Relaxed structures from a DFT study of an O vacancy near the interface of Al2O3 on Al0.25Ga0.75N(0001)

They can include metastable forms and reference structures, such as a clean host or a free molecule. Learned potentials proposed many of the starting structures, and made any amorphous part.

A periodic cell (Al71Ga56H4N75O78), relaxed in r2SCAN:
284
Lattice="11.4785 0 0 -0.4415 11.47 0 -0.3357 -0.4538 23.5157" pbc="T T T"
N 3.483 0.895 0.007
N 5.574 3.189 0.035
N 0.793 10.09 0.044
N 8.715 2.404 0.14
N 2.527 4.01 0.11
N 10.942 4.8 0.106
N 7.841 5.51 0.063
N 0.347 1.688 0.182
N 4.716 6.311 0.175
N 3.954 9.332 0.236
N 6.524 0.168 0.312
N 1.731 7.085 0.268
N 10.027 7.847 0.314
N 6.92 8.602 0.295
N 9.091 10.916 0.284
Al 5.165 1.47 0.72
Ga 2.174 2.187 0.711
Ga 10.467 3.01 0.739
Ga 7.345 3.725 0.679
Ga 2.558 10.628 0.741
Ga 4.317 4.479 0.751
Ga 1.214 5.258 0.795
Ga 9.57 6.004 0.81
Ga 6.529 6.744 0.816
Al 3.483 7.581 0.833
Ga 0.348 8.354 0.838
Ga 10.938 11.342 0.772
Al 8.277 0.721 0.863
Ga 8.69 9.11 0.928
Al 5.643 9.858 0.893
N 8.233 0.684 2.747
N 5.164 1.399 2.667
N 2.145 2.173 2.689
N 10.507 2.973 2.695
N 7.392 3.731 2.681
N 4.308 4.5 2.715
N 1.232 5.308 2.75
N 3.392 7.564 2.723
N 2.543 10.671 2.707
N 10.936 11.374 2.725
N 9.605 6.018 2.764
N 6.514 6.796 2.756
N 0.385 8.309 2.782
N 8.725 9.097 2.834
N 5.646 9.903 2.767
Al 6.495 0.195 3.344
Al 3.434 0.935 3.327
Ga 0.357 1.699 3.341
Ga 8.727 2.477 3.346
Ga 5.63 3.201 3.312
Ga 2.541 3.979 3.334
Ga 10.944 4.747 3.376
Ga 7.829 5.5 3.366
Ga 4.738 6.286 3.359
Al 1.675 7.048 3.367
Ga 10.067 7.807 3.389
Ga 6.944 8.585 3.409
Ga 3.853 9.368 3.351
Ga 0.797 10.121 3.382
Ga 9.159 10.902 3.396
N 6.517 0.184 5.243
N 3.4 0.897 5.247
N 0.308 1.722 5.303
N 8.779 2.477 5.308
N 5.64 3.217 5.274
N 2.539 3.978 5.29
N 10.924 4.705 5.337
N 7.808 5.545 5.317
N 4.788 6.316 5.313
N 1.66 7.038 5.267
N 10.032 7.838 5.337
N 3.832 9.389 5.301
N 0.82 10.129 5.332
N 9.168 10.843 5.347
N 6.984 8.564 5.359
Ga 8.281 0.684 5.929
Ga 5.169 1.433 5.9
Ga 2.093 2.192 5.939
Al 10.501 2.958 5.944
Ga 7.411 3.732 5.917
Ga 4.314 4.506 5.89
Ga 1.219 5.256 5.946
Ga 9.604 6.025 5.923
Al 6.526 6.807 5.911
Ga 3.422 7.582 5.918
Ga 0.345 8.329 5.935
Al 8.731 9.088 5.931
Ga 5.627 9.871 5.914
Al 2.544 10.635 5.923
Ga 11.386 -0.08 5.959
N 4.269 4.494 7.831
N 6.533 6.807 7.798
N 8.752 9.098 7.827
N 2.565 10.607 7.824
N -0.058 -0.051 7.918
N 8.284 0.706 7.887
N 5.158 1.445 7.852
N 2.056 2.227 7.919
N 10.497 2.903 7.857
N 7.438 3.698 7.871
N 1.251 5.225 7.923
N 9.618 6.011 7.865
N 3.43 7.623 7.869
N 0.347 8.316 7.884
N 5.582 9.876 7.863
Ga 5.628 3.235 8.441
Ga 4.757 6.298 8.415
Ga 6.961 8.619 8.442
Ga 6.5 0.192 8.505
Ga 3.394 0.922 8.512
Al 0.33 1.688 8.543
Al 8.749 2.448 8.466
Al 2.571 3.969 8.478
Ga 10.907 4.718 8.507
Ga 7.839 5.522 8.469
Ga 1.677 7.052 8.507
Ga 10.057 7.793 8.508
Al 3.854 9.379 8.473
Ga 0.807 10.095 8.538
Ga 9.194 10.884 8.502
N 4.767 6.277 10.334
N 8.778 2.465 10.351
N 5.606 3.268 10.379
N 2.654 3.978 10.389
N 7.813 5.534 10.419
N 6.938 8.697 10.376
N 3.855 9.413 10.371
N 9.215 10.881 10.449
N 6.46 0.203 10.468
N 3.368 0.888 10.484
N 0.304 1.681 10.494
N 10.878 4.694 10.48
N 1.693 7.028 10.481
N 10.062 7.758 10.455
N 0.851 10.044 10.504
Ga 7.407 3.713 10.924
Ga 1.237 5.199 10.893
Ga 5.124 1.512 11.036
Al 4.384 4.559 10.987
Ga 6.503 6.862 10.959
Ga 3.494 7.595 10.977
Ga 8.747 9.105 11.004
Al 5.595 9.904 10.997
Ga 8.28 0.682 11.068
Ga 2.085 2.228 11.069
Al 10.46 2.928 11.05
Ga 0.34 8.255 11.148
Al 2.554 10.597 11.118
Ga -0.06 -0.186 11.188
Ga 9.542 6.007 11.175
H 8.314 0.688 12.602
O 4.743 4.755 12.746
O 1.176 4.992 12.725
O 6.6 7.336 12.724
O 5.336 9.896 12.738
O 7.343 3.363 12.758
O 3.867 7.467 12.781
O 9.069 8.952 12.826
O 4.74 2.02 12.857
O 10.412 2.974 12.876
O 2.594 10.779 12.915
O 1.877 2.424 12.992
O 9.008 6.1 13.009
O 0.239 7.871 13.05
O -0.244 10.722 12.992
Al 5.697 3.385 13.634
Al 8.157 7.637 13.559
Al 0.521 3.564 13.673
Al 5.319 8.277 13.703
Al 8.766 2.841 13.757
Al 3.986 6.017 13.803
Al 0.847 6.373 13.792
Al 4.171 10.724 13.846
Al 3.324 2.166 13.995
Al 10.576 9.185 13.953
Al 1.145 11.152 14.19
O 8.691 1.271 14.63
O -0.354 5.347 14.601
O 2.411 6.164 14.671
O 5.552 0.393 14.827
O 4.148 3.546 14.847
Al 9.342 5.695 14.795
O 6.969 8.547 14.759
O 5.111 6.752 14.906
O 4.242 9.291 14.877
O 3.101 0.689 15.003
O 9.611 7.593 14.987
O 0.442 0.797 15.061
O 6.691 2.907 15.097
O 9.04 3.942 15.062
O 0.748 9.646 15.124
O 9.475 10.184 15.122
Al 10.17 0.437 15.264
O 0.87 3.348 15.406
Al 7.05 1.076 15.457
O 7.535 5.844 15.522
Al 8 9.535 15.85
Al 6.502 7.216 16.012
Al 7.51 4.133 16.188
Al -0.105 4.733 16.336
Al 4.52 0.75 16.368
Al 2.368 6.354 16.443
O 7.27 11 16.425
Al 0.556 1.923 16.555
Al 4.364 3.866 16.592
Al 4.033 9.02 16.576
O 2.506 8.104 16.747
O 10.315 1.277 16.783
O 9.758 5.69 16.823
Al 0.988 9.121 16.78
O 0.754 6.123 16.897
Al 9.656 7.472 16.9
O 7.993 8.158 16.985
O 6.158 1.329 17.056
O 3.82 2.272 17.134
O 5.943 4.434 17.228
O 5.301 7.919 17.21
O 3.298 5.127 17.315
O 10.808 8.773 17.308
O 3.957 10.659 17.305
O -0.206 3.403 17.554
O 8.495 3.703 17.679
Al 7.163 0.268 17.962
O 1.506 1.327 18.003
Al 9.615 2.378 17.959
O 1.567 9.816 18.364
O 8.491 1.106 18.645
Al 9.092 5.248 18.555
Al 3.262 2.244 18.812
O 9.73 7.119 18.875
Al 5.892 4.586 19.045
Al 5.225 7.68 19.008
Al 10.248 9.184 18.99
Al 1.499 -0.087 19.103
O 5.912 10.712 19.126
O 2.109 3.607 19.219
Al 2.961 5.242 19.241
O 8.633 9.957 19.243
Al 4.106 10.583 19.225
O -0.662 10.905 19.18
Al 0.282 3.356 19.336
O 4.7 5.989 19.343
O 3.762 8.745 19.279
O 1.7 6.567 19.362
O 3.402 0.538 19.477
O 10.558 2.051 19.493
O 4.775 3.237 19.52
O 10.65 4.841 19.5
Al 1.97 8.37 19.514
Al 9.819 0.372 19.565
O 7.534 5.159 19.569
Al 7.023 9.369 19.618
Al -0.166 6.574 19.691
O 0.13 8.43 19.957
O 1.574 -0.344 21.011
O 6.696 1.998 21.206
O 0.542 3.528 21.221
O 3.053 5.058 21.169
O 3.987 10.558 21.206
O 9.251 0.511 21.283
O 2.065 8.587 21.342
O 3.402 2.219 21.422
Al 5.215 2.862 21.402
O 5.8 4.675 21.422
O 7.19 9.579 21.433
Al 3.176 0.389 21.533
O 8.918 3.77 21.464
Al 7.581 5.052 21.504
O 10.793 6.288 21.453
O 7.963 6.879 21.578
O 4.91 7.593 21.562
O 10.002 9.186 21.601
Al 0.473 9.508 21.608
Al 2.238 3.572 21.738
Al 10.581 4.463 21.7
Al 8.314 2.033 21.755
Al 4.491 5.83 21.811
Al 3.689 8.942 21.879
Al 9.608 7.463 21.999
Al 6.628 8.008 21.969
Al 8.691 10.36 21.963
H 0.007 1.219 22.675
H 6.196 -0.31 22.8
H 1.365 6.653 22.763

A periodic cell (Al71Ga56H4N75O78, charge +2), relaxed in r2SCAN:
284
Lattice="11.4785 0 0 -0.4415 11.47 0 -0.3357 -0.4538 23.5157" pbc="T T T"
N 5.576 3.158 0.026
N 8.727 2.367 0.143
N 10.955 4.76 0.111
N 7.851 5.486 0.057
N 0.796 10.052 0.053
N 0.357 1.645 0.188
N 2.524 3.947 0.192
N 4.745 6.286 0.18
N 3.98 9.291 0.235
N 6.534 0.137 0.312
N 1.745 7.044 0.28
N 10.034 7.815 0.321
N 9.085 10.877 0.29
N 6.941 8.585 0.359
Al 5.172 1.436 0.736
Ga 7.358 3.693 0.691
Ga 2.183 2.116 0.756
Ga 10.48 2.973 0.757
Ga 4.329 4.451 0.777
Ga 1.215 5.226 0.835
Ga 9.584 5.968 0.826
Al 3.496 7.544 0.85
Ga 2.572 10.582 0.753
Ga 10.946 11.308 0.792
Al 8.281 0.694 0.883
Ga 6.542 6.705 0.86
Ga 0.361 8.313 0.855
Al 5.649 9.838 0.927
Ga 8.72 9.077 0.975
N 5.172 1.378 2.669
N 2.155 2.136 2.711
N 10.517 2.947 2.702
N 7.401 3.71 2.677
N 4.32 4.478 2.725
N 3.403 7.539 2.731
N 2.554 10.643 2.709
N 10.941 11.348 2.731
N 8.241 0.66 2.755
N 1.239 5.284 2.772
N 9.615 5.993 2.768
N 6.525 6.772 2.778
N 0.395 8.283 2.789
N 5.653 9.885 2.786
N 8.74 9.075 2.862
Al 3.447 0.906 3.346
Ga 5.641 3.179 3.327
Ga 2.551 3.952 3.348
Al 6.504 0.177 3.363
Ga 0.363 1.673 3.36
Ga 8.737 2.456 3.357
Ga 10.952 4.722 3.394
Ga 7.842 5.475 3.384
Ga 4.746 6.265 3.382
Al 1.686 7.026 3.385
Ga 10.082 7.781 3.411
Ga 6.954 8.567 3.431
Ga 3.861 9.343 3.372
Ga 0.806 10.096 3.394
Ga 9.168 10.884 3.419
N 6.527 0.174 5.253
N 3.411 0.883 5.256
N 0.316 1.709 5.312
N 8.787 2.467 5.31
N 5.65 3.206 5.278
N 2.549 3.964 5.296
N 10.932 4.692 5.346
N 7.818 5.531 5.323
N 4.796 6.305 5.325
N 1.669 7.026 5.278
N 10.043 7.825 5.348
N 3.839 9.376 5.311
N 0.829 10.117 5.338
N 6.993 8.554 5.37
N 9.178 10.834 5.358
Ga 8.29 0.676 5.937
Ga 5.179 1.423 5.909
Ga 2.103 2.18 5.946
Ga 7.42 3.72 5.925
Ga 4.323 4.494 5.898
Ga 9.613 6.013 5.933
Al 6.536 6.796 5.917
Ga 3.429 7.572 5.93
Ga 0.356 8.319 5.947
Al 8.742 9.079 5.939
Ga 5.635 9.863 5.924
Al 2.552 10.624 5.932
Ga -0.082 -0.091 5.97
Al 10.508 2.945 5.951
Ga 1.228 5.244 5.953
N 4.278 4.493 7.836
N 6.544 6.804 7.799
N 8.764 9.1 7.83
N 2.572 10.61 7.829
N -0.048 -0.052 7.925
N 8.293 0.707 7.891
N 5.167 1.448 7.855
N 2.066 2.228 7.924
N 10.503 2.9 7.86
N 7.447 3.696 7.875
N 1.258 5.224 7.928
N 9.625 6.011 7.869
N 3.436 7.625 7.878
N 0.357 8.317 7.895
N 5.591 9.878 7.87
Ga 5.638 3.236 8.442
Ga 4.767 6.3 8.406
Ga 6.972 8.617 8.431
Ga 6.51 0.199 8.501
Ga 3.406 0.924 8.51
Al 0.339 1.69 8.539
Al 8.756 2.448 8.47
Al 2.579 3.97 8.476
Ga 10.912 4.716 8.499
Ga 7.848 5.52 8.468
Ga 1.683 7.05 8.511
Ga 10.065 7.793 8.505
Al 3.86 9.383 8.473
Ga 0.818 10.098 8.54
Ga 9.202 10.887 8.501
N 4.778 6.292 10.322
N 8.781 2.473 10.357
N 5.617 3.281 10.381
N 2.659 3.992 10.392
N 7.821 5.539 10.418
N 6.952 8.703 10.363
N 3.86 9.431 10.372
N 9.224 10.897 10.449
N 6.47 0.223 10.466
N 3.384 0.905 10.485
N 0.314 1.695 10.493
N 10.876 4.699 10.468
N 1.693 7.031 10.495
N 10.068 7.768 10.454
N 0.863 10.061 10.511
Ga 7.416 3.723 10.923
Ga 1.23 5.198 10.882
Ga 6.515 6.871 10.94
Ga 5.135 1.533 11.034
Ga 2.098 2.238 11.046
Al 10.463 2.937 11.037
Al 4.394 4.577 10.964
Ga 3.502 7.608 10.952
Ga 8.756 9.12 10.985
Al 5.614 9.918 10.954
Ga 8.288 0.692 11.07
Ga 0.344 8.275 11.13
Al 2.564 10.621 11.12
Ga -0.05 -0.164 11.171
Ga 9.549 6.014 11.157
H 8.323 0.709 12.607
O 4.756 4.792 12.72
O 1.074 4.969 12.717
O 6.637 7.344 12.71
O 5.402 9.914 12.7
O 7.358 3.4 12.777
O 3.899 7.494 12.751
O 9.085 9.002 12.819
O 4.748 2.08 12.872
O 10.413 2.97 12.875
O 2.628 10.86 12.929
O 1.889 2.427 12.98
O 9.037 6.129 13.009
O -0.217 10.774 12.99
O 0.218 7.929 13.051
Al 8.19 7.674 13.534
Al 0.535 3.498 13.644
Al 5.711 3.451 13.615
Al 5.35 8.284 13.64
Al 8.787 2.872 13.747
Al 0.774 6.387 13.723
Al 3.985 6.041 13.768
Al 4.235 10.745 13.761
Al 10.59 9.271 13.902
Al 3.334 2.252 13.994
Al 1.6 -0.225 14.191
O 2.362 6.223 14.566
O 8.658 1.319 14.652
O -0.374 5.48 14.688
O 6.975 8.565 14.744
O 5.495 0.435 14.811
O 4.117 3.68 14.844
Al 9.321 5.725 14.791
O 4.261 9.316 14.784
O 5.115 6.773 14.875
O 0.396 0.867 15.025
O 9.523 7.619 15.023
O 3.031 0.84 15.061
O 6.631 2.959 15.133
O 9.042 3.965 15.075
O 9.486 10.21 15.121
O 0.793 9.749 15.156
Al 10.141 0.468 15.255
Al 7.001 1.118 15.427
O 0.831 3.384 15.394
O 7.526 5.844 15.558
Al 8.005 9.551 15.826
Al 6.514 7.239 15.954
Al 7.509 4.145 16.211
Al 4.444 0.834 16.335
Al -0.137 4.732 16.342
Al 2.282 6.41 16.297
Al 4.038 9.107 16.449
O 7.222 11.009 16.374
Al 0.539 1.932 16.543
Al 4.406 4 16.575
O 2.529 8.131 16.702
O 10.305 1.228 16.813
Al 1.005 9.193 16.791
O 9.749 5.71 16.886
Al 9.613 7.489 16.909
O 6.094 1.338 17.049
O 0.832 5.989 17.023
O 7.951 8.208 17.033
O 3.808 2.418 17.134
O 5.302 7.97 17.146
O 3.571 5.598 17.189
O 3.89 10.685 17.242
O 5.954 4.471 17.327
O 10.852 8.731 17.314
O -0.248 3.376 17.545
O 8.476 3.679 17.695
Al 7.11 0.263 17.895
O 1.494 1.333 18.006
Al 9.586 2.349 17.952
Al 4.285 7.059 18.22
O 1.599 9.811 18.411
O 8.448 1.04 18.646
Al 9.075 5.222 18.57
Al 3.296 2.244 18.819
O 9.712 7.156 18.923
Al 10.288 9.139 18.996
O 5.844 10.552 18.985
Al 1.501 -0.077 19.119
O 2.111 3.624 19.141
O 3.698 8.529 19.136
Al 3.983 10.458 19.129
Al 5.894 4.498 19.159
O 8.675 9.935 19.17
O -0.651 10.879 19.188
Al 0.266 3.333 19.311
O 3.399 0.511 19.444
Al 9.836 0.366 19.549
O 10.523 2.038 19.497
O 10.637 4.821 19.498
O 4.555 5.839 19.457
O 1.678 6.526 19.468
O 4.791 3.131 19.584
Al 2.824 5.17 19.573
O 7.534 5.152 19.599
Al 1.925 8.341 19.576
Al 7.105 9.612 19.634
Al -0.206 6.544 19.717
O 0.138 8.405 19.991
O 1.579 -0.378 21.016
O 3.968 10.445 21.086
O 6.691 1.908 21.223
O 0.567 3.498 21.2
O 9.208 0.434 21.253
O 3.027 4.974 21.342
O 3.368 2.157 21.434
O 5.816 4.619 21.39
O 2.087 8.552 21.369
O 7.169 9.466 21.356
Al 3.186 0.325 21.526
Al 5.216 2.783 21.457
O 8.92 3.723 21.466
Al 7.599 5.018 21.532
O 10.78 6.243 21.467
O 4.991 7.568 21.529
O 7.953 6.868 21.566
O 9.982 9.149 21.587
Al 0.484 9.485 21.644
Al 10.588 4.414 21.719
Al 8.311 1.988 21.769
Al 4.533 5.798 21.826
Al 2.212 3.464 21.871
Al 3.725 8.876 21.891
Al 9.61 7.427 22.014
Al 8.701 10.313 21.994
Al 6.643 7.94 22.087
H 0.03 1.173 22.682
H 6.204 -0.32 22.801
H 1.375 6.603 22.775
N 3.17 0.384 23.513

A periodic cell (Al71Ga56H4N75O78, charge +1, net moment 1 μB), relaxed in r2SCAN:
284
Lattice="11.4785 0 0 -0.4415 11.47 0 -0.3357 -0.4538 23.5157" pbc="T T T"
N 3.488 0.904 0.02
N 7.864 5.554 0.029
N 2.544 4.01 0.099
N 10.954 4.792 0.085
N 4.75 6.33 0.11
N 0.844 10.094 0.08
N 0.362 1.694 0.18
N 8.723 2.438 0.177
N 6.942 8.666 0.196
N 3.978 9.34 0.234
N 9.128 10.925 0.166
N 1.75 7.085 0.257
N 10.048 7.828 0.345
N 6.527 0.189 0.356
Al 5.175 1.478 0.732
Ga 2.184 2.194 0.731
Ga 7.355 3.777 0.705
Ga 4.343 4.501 0.709
Ga 10.947 11.333 0.749
Al 8.313 0.701 0.836
Ga 10.504 3.019 0.765
Ga 1.23 5.263 0.788
Ga 9.594 6.003 0.822
Ga 6.555 6.819 0.754
Al 3.506 7.582 0.812
Ga 2.586 10.632 0.773
Ga 0.372 8.357 0.852
Ga 8.71 9.14 0.883
Al 5.666 9.866 0.895
N 8.26 0.685 2.724
N 5.177 1.417 2.666
N 2.16 2.179 2.695
N 10.525 2.978 2.702
N 7.401 3.748 2.675
N 4.33 4.508 2.675
N 1.246 5.311 2.739
N 6.534 6.818 2.708
N 3.41 7.565 2.704
N 2.568 10.678 2.725
N 10.95 11.378 2.71
N 9.621 6.015 2.765
N 0.406 8.312 2.787
N 8.74 9.11 2.798
N 5.663 9.904 2.764
Al 6.517 0.201 3.331
Al 3.452 0.943 3.339
Ga 0.372 1.696 3.345
Ga 8.74 2.479 3.338
Ga 5.639 3.214 3.316
Ga 2.562 3.99 3.326
Ga 4.764 6.296 3.336
Ga 10.963 4.753 3.385
Ga 7.837 5.523 3.358
Al 1.695 7.051 3.364
Ga 10.079 7.817 3.375
Ga 6.968 8.595 3.401
Ga 3.874 9.366 3.355
Ga 0.812 10.127 3.382
Ga 9.178 10.905 3.392
N 6.531 0.189 5.233
N 3.414 0.902 5.253
N 0.32 1.724 5.303
N 8.789 2.482 5.297
N 5.65 3.224 5.269
N 2.555 3.984 5.28
N 10.938 4.709 5.338
N 7.817 5.552 5.306
N 4.804 6.32 5.293
N 1.675 7.04 5.263
N 10.043 7.844 5.325
N 7 8.568 5.35
N 3.846 9.389 5.301
N 0.832 10.134 5.332
N 9.181 10.846 5.341
Ga 8.293 0.686 5.925
Ga 5.184 1.436 5.9
Ga 2.106 2.199 5.939
Al 10.511 2.96 5.941
Ga 7.422 3.739 5.911
Ga 4.327 4.514 5.888
Ga 1.234 5.26 5.946
Ga 9.615 6.032 5.917
Al 6.537 6.813 5.906
Ga 3.437 7.583 5.915
Ga 0.357 8.332 5.931
Al 8.745 9.091 5.929
Ga 5.641 9.875 5.912
Al 2.557 10.636 5.924
Ga -0.08 -0.078 5.961
N 4.276 4.497 7.829
N 6.539 6.808 7.793
N 8.762 9.098 7.825
N 2.574 10.607 7.827
N -0.05 -0.051 7.92
N 8.292 0.706 7.885
N 5.167 1.447 7.853
N 2.065 2.23 7.92
N 10.504 2.903 7.854
N 7.446 3.699 7.864
N 1.26 5.226 7.923
N 9.626 6.013 7.859
N 3.439 7.623 7.868
N 0.357 8.317 7.884
N 5.591 9.876 7.863
Ga 5.635 3.237 8.439
Ga 4.764 6.3 8.414
Ga 6.97 8.617 8.438
Ga 6.507 0.192 8.505
Ga 3.401 0.923 8.512
Al 0.337 1.69 8.54
Al 8.755 2.449 8.461
Al 2.578 3.97 8.48
Ga 10.915 4.719 8.501
Ga 7.848 5.523 8.462
Ga 1.686 7.052 8.508
Ga 10.066 7.793 8.505
Al 3.861 9.377 8.476
Ga 0.816 10.095 8.54
Ga 9.202 10.884 8.502
N 8.78 2.463 10.348
N 4.769 6.276 10.333
N 5.608 3.269 10.378
N 2.654 3.978 10.395
N 7.82 5.53 10.412
N 6.946 8.687 10.375
N 3.857 9.409 10.38
N 6.461 0.198 10.475
N 3.369 0.888 10.489
N 0.306 1.68 10.495
N 10.882 4.691 10.477
N 1.697 7.025 10.488
N 10.068 7.753 10.457
N 0.856 10.044 10.513
N 9.219 10.878 10.452
Ga 7.41 3.711 10.917
Ga 1.237 5.197 10.898
Ga 6.508 6.854 10.949
Ga 5.125 1.514 11.035
Al 10.461 2.927 11.044
Al 4.385 4.561 10.985
Ga 3.499 7.589 10.989
Ga 8.753 9.1 11.001
Al 5.604 9.892 10.991
Ga 8.284 0.68 11.063
Ga 2.085 2.228 11.068
Ga 0.345 8.253 11.145
Al 2.557 10.599 11.128
Ga -0.055 -0.183 11.188
Ga 9.546 6 11.168
H 8.323 0.694 12.598
O 4.733 4.764 12.748
O 1.153 4.987 12.736
O 6.599 7.293 12.725
O 5.361 9.845 12.736
O 7.342 3.369 12.758
O 3.86 7.444 12.8
O 9.068 8.938 12.83
O 4.725 2.047 12.854
O 10.404 2.974 12.877
O 2.607 10.789 12.937
O 1.856 2.416 13.002
O 9.012 6.077 13.013
O -0.238 10.737 13.005
O 0.234 7.879 13.061
Al 8.159 7.61 13.546
Al 5.686 3.408 13.613
Al 8.767 2.844 13.746
Al 0.508 3.553 13.678
Al 5.329 8.226 13.705
Al 3.96 5.995 13.831
Al 0.823 6.37 13.795
Al 4.189 10.655 13.817
Al 10.583 9.194 13.937
Al 3.313 2.178 13.992
Al 1.127 11.181 14.221
O 8.661 1.269 14.626
O -0.371 5.356 14.63
O 2.377 6.157 14.693
O 5.495 0.385 14.784
Al 9.32 5.678 14.804
O 6.966 8.487 14.762
O 4.113 3.573 14.852
O 5.089 6.724 14.947
O 4.258 9.255 14.885
O 3.029 0.747 15.049
O 9.589 7.57 15.008
O 0.369 0.788 15.108
O 6.65 2.916 15.085
O 9.029 3.915 15.087
O 0.754 9.667 15.149
O 9.473 10.16 15.117
Al 10.107 0.412 15.288
Al 7.005 1.082 15.379
O 0.812 3.33 15.425
O 7.52 5.812 15.544
Al 8.02 9.459 15.822
Al 6.499 7.188 16.04
Al 7.482 4.109 16.198
Al 4.479 0.755 16.333
Al -0.145 4.704 16.345
O 7.236 10.921 16.345
Al 2.329 6.332 16.462
Al 0.49 1.905 16.569
Al 4.35 3.875 16.593
Al 4.03 8.984 16.578
O 2.489 8.083 16.765
Al 0.977 9.129 16.799
O 10.197 1.204 16.851
O 9.728 5.653 16.851
Al 9.657 7.445 16.924
O 6.163 1.308 16.983
O 0.735 6.056 16.968
O 8.006 8.142 17.012
O 3.835 2.275 17.157
O 5.924 4.423 17.258
O 3.297 5.135 17.34
O 5.327 7.927 17.266
O 10.803 8.753 17.338
O 3.978 10.648 17.283
O -0.289 3.355 17.564
O 8.428 3.653 17.729
Al 7.06 0.122 17.823
O 1.455 1.382 18.028
Al 9.558 2.36 17.983
O 1.617 9.822 18.372
Al 9.087 5.243 18.573
O 8.312 0.87 18.813
Al 3.266 2.244 18.824
O 9.738 7.091 18.887
Al 5.206 7.667 19.05
Al 10.235 9.175 19.039
O -0.626 10.916 18.993
Al 1.51 -0.077 19.079
Al 5.9 4.565 19.074
O 2.112 3.603 19.221
Al 2.928 5.247 19.245
Al 3.994 10.581 19.195
O 5.741 10.96 19.213
Al 0.272 3.297 19.325
O 3.769 8.745 19.277
O 4.685 5.955 19.4
O 1.696 6.567 19.384
O 3.328 0.535 19.456
O 10.456 2.018 19.513
O 10.646 4.797 19.521
Al 1.961 8.366 19.523
Al 9.878 0.301 19.551
O 4.861 3.138 19.561
O 7.536 5.194 19.58
Al -0.165 6.562 19.687
O 8.814 10.027 19.809
O 0.137 8.43 19.954
Al 7.278 0.051 20.466
O 1.517 -0.351 21.012
O 6.713 1.656 21.2
O 0.534 3.455 21.208
O 3.064 5.031 21.162
O 3.94 10.583 21.206
O 9.042 0.556 21.252
O 2.078 8.58 21.345
O 3.397 2.192 21.413
Al 5.214 2.792 21.416
O 5.845 4.605 21.394
O 10.798 6.256 21.45
O 8.871 3.796 21.451
Al 7.583 5.165 21.509
O 7.96 7.024 21.536
O 4.926 7.639 21.487
O 6.957 9.98 21.518
Al 3.115 0.379 21.573
Al 2.236 3.556 21.735
Al 10.591 4.444 21.676
Al 4.529 5.832 21.735
O 10.129 9.104 21.745
Al 0.5 9.478 21.661
Al 6.625 8.233 21.816
Al 8.756 10.254 21.767
Al 8.346 2.13 21.864
Al 3.692 8.957 21.889
Al 9.64 7.428 22.042
H 0.047 1.248 22.674
H 1.378 6.653 22.752
H 6.2 -0.366 22.856
N 5.279 2.729 23.487
